Relaxed structures from a DFT study of atomic F adsorbed on amorphous HfO2 with 6.7 F per nm²

They can include metastable forms and reference structures, such as a clean host or a free molecule. Learned potentials proposed many of the starting structures, and made any amorphous part.

A slab (F9H6Hf28O55, net moment 1 μB), relaxed in r2SCAN+rVV10 with the first 49 atoms held:
98
Lattice="11.0452 0 0 -0.3012 10.8186 0 0 0 30" pbc="T T F"
H 3.936 6.808 5
O 4.146 7.473 5.655
H 0.503 1.544 6.021
H 2.618 3.776 6.006
O 1.034 0.885 6.479
O 1.971 3.436 6.627
H 6.892 8.544 6.691
O 1.544 9.102 6.869
O 9.528 8.735 7.066
Hf 3.057 7.979 7.209
H 4.377 10.627 7.22
O 2.018 6.307 7.3
O 4.565 9.685 7.311
O 6.901 8.257 7.61
Hf -0.088 9.996 7.559
O 10.165 4.413 7.75
Hf 2.333 1.742 7.914
O 4.261 1.958 7.916
Hf 1.026 4.792 7.981
H 6.879 6.044 7.958
O 9.872 0.572 8.287
O 6.962 5.309 8.578
O 7.571 2.533 8.751
Hf 8.725 8.243 8.782
O 1.72 0.124 8.932
Hf 5.617 9.168 9.042
O 1.548 3.061 9.13
Hf 8.717 4.309 9.109
O 3.958 7.954 9.117
Hf 5.618 2.347 9.356
O 9.403 6.454 9.389
O 10.53 9.066 9.431
O 5.564 0.263 9.567
Hf 8.797 1.012 9.78
O 7.66 9.826 9.836
O 0.983 5.385 9.872
O 5.046 4.194 9.951
O 6.887 7.56 9.973
O 9.74 2.813 10.215
Hf 6.206 5.764 10.69
O 1.466 8.172 10.661
Hf 0.733 10.249 10.7
Hf -0.152 6.857 10.828
Hf 0.517 3.438 10.92
O 7.726 4.499 10.956
O 4.279 2.079 11.061
O 6.846 1.814 11.203
Hf 3.387 7.977 11.179
O 5.192 9.052 11.168
O 10.105 0.288 11.222
O 0.884 1.432 11.371
O 4.166 6.142 11.357
O 10.311 5.015 11.598
O 2.716 10.185 11.562
Hf 5.272 0.337 11.687
Hf 4.049 3.947 11.828
O 9.399 8.163 11.8
Hf 7.344 8.696 11.823
O 2.041 4.018 12.158
O 6.839 6.809 12.4
Hf 7.389 3.183 12.624
O 6.733 10.441 12.609
O 5.779 4.41 12.658
O 0.39 9.893 12.736
O 0.396 6.832 12.913
Hf 10.733 1.04 13.151
O 2.971 8.084 13.232
O 8.811 1.793 13.288
O -0.025 3.128 13.27
O 4.372 0.156 13.488
O 3.787 2.734 13.542
Hf 10.307 5.104 13.601
O 8.326 4.701 13.742
Hf 2.221 10.069 13.724
Hf 10.1 8.563 13.778
O 7.882 8.545 13.948
O 1.529 1.185 14.042
O 6.373 1.942 13.961
Hf 1.939 3.307 14.157
Hf 7.487 6.549 14.26
O 9.491 10.458 14.301
Hf 7.798 0.41 14.425
O 3.308 5.144 14.363
Hf 1.904 6.845 14.415
O 9.503 6.755 14.63
O 0.86 5.024 14.843
F 5.469 7.072 14.763
Hf 4.605 1.559 14.934
O 0.937 8.576 14.857
F 6.049 0.103 15.6
F 2.986 10.777 15.595
F 5.186 3.482 15.792
Hf 4.634 5.456 15.785
F 2.862 2.593 15.879
F 6.764 5.512 15.928
F 3.172 7.033 16.04
F 8.393 1.219 16.073
F 4.197 5.263 17.611

A slab (F9H6Hf28O55, net moment 1 μB), relaxed in r2SCAN+rVV10 with the first 49 atoms held:
98
Lattice="11.0452 0 0 -0.3012 10.8186 0 0 0 30" pbc="T T F"
H 3.936 6.808 5
O 4.146 7.473 5.655
H 0.503 1.544 6.021
H 2.618 3.776 6.006
O 1.034 0.885 6.479
O 1.971 3.436 6.627
H 6.892 8.544 6.691
O 1.544 9.102 6.869
O 9.528 8.735 7.066
Hf 3.057 7.979 7.209
H 4.377 10.627 7.22
O 2.018 6.307 7.3
O 4.565 9.685 7.311
O 6.901 8.257 7.61
Hf -0.088 9.996 7.559
O 10.165 4.413 7.75
Hf 2.333 1.742 7.914
O 4.261 1.958 7.916
Hf 1.026 4.792 7.981
H 6.879 6.044 7.958
O 9.872 0.572 8.287
O 6.962 5.309 8.578
O 7.571 2.533 8.751
Hf 8.725 8.243 8.782
O 1.72 0.124 8.932
Hf 5.617 9.168 9.042
O 1.548 3.061 9.13
Hf 8.717 4.309 9.109
O 3.958 7.954 9.117
Hf 5.618 2.347 9.356
O 9.403 6.454 9.389
O 10.53 9.066 9.431
O 5.564 0.263 9.567
Hf 8.797 1.012 9.78
O 7.66 9.826 9.836
O 0.983 5.385 9.872
O 5.046 4.194 9.951
O 6.887 7.56 9.973
O 9.74 2.813 10.215
Hf 6.206 5.764 10.69
O 1.466 8.172 10.661
Hf 0.733 10.249 10.7
Hf -0.152 6.857 10.828
Hf 0.517 3.438 10.92
O 7.726 4.499 10.956
O 4.279 2.079 11.061
O 6.846 1.814 11.203
Hf 3.387 7.977 11.179
O 5.192 9.052 11.168
O 10.11 0.29 11.227
O 0.893 1.435 11.364
O 4.178 6.153 11.365
O 10.304 5.026 11.595
O 2.763 10.233 11.567
Hf 5.166 0.325 11.695
Hf 4.043 3.951 11.835
O 9.416 8.18 11.771
Hf 7.365 8.669 11.756
O 2.035 4.056 12.134
O 6.871 6.807 12.392
O 6.74 10.442 12.478
Hf 7.363 3.139 12.67
O 5.786 4.388 12.654
O 0.417 9.922 12.736
O 0.378 6.859 12.909
Hf 10.766 1.072 13.153
O -0.022 3.153 13.249
O 2.946 8.112 13.218
O 8.839 1.784 13.341
O 3.769 2.768 13.531
O 4.466 0.093 13.593
Hf 10.284 5.119 13.592
O 8.299 4.721 13.772
Hf 10.141 8.594 13.764
Hf 2.255 10.097 13.768
O 7.899 8.645 13.877
O 1.545 1.226 14.04
O 6.436 1.803 14.068
Hf 1.953 3.351 14.149
Hf 7.822 0.163 14.201
O 3.28 5.236 14.334
Hf 7.495 6.599 14.264
Hf 1.886 6.862 14.409
O 9.555 10.496 14.371
O 9.491 6.808 14.608
F 5.466 7.15 14.668
O 0.828 5.057 14.835
O 0.924 8.61 14.856
Hf 4.614 1.624 15.054
F 5.245 3.703 15.515
F 2.909 10.803 15.604
Hf 4.624 5.575 15.754
F 6.662 10.477 15.834
F 2.849 2.736 15.881
F 6.772 5.709 15.981
F 3.155 7.133 16.016
F 5.225 1.441 16.843
F 4.174 5.297 17.56
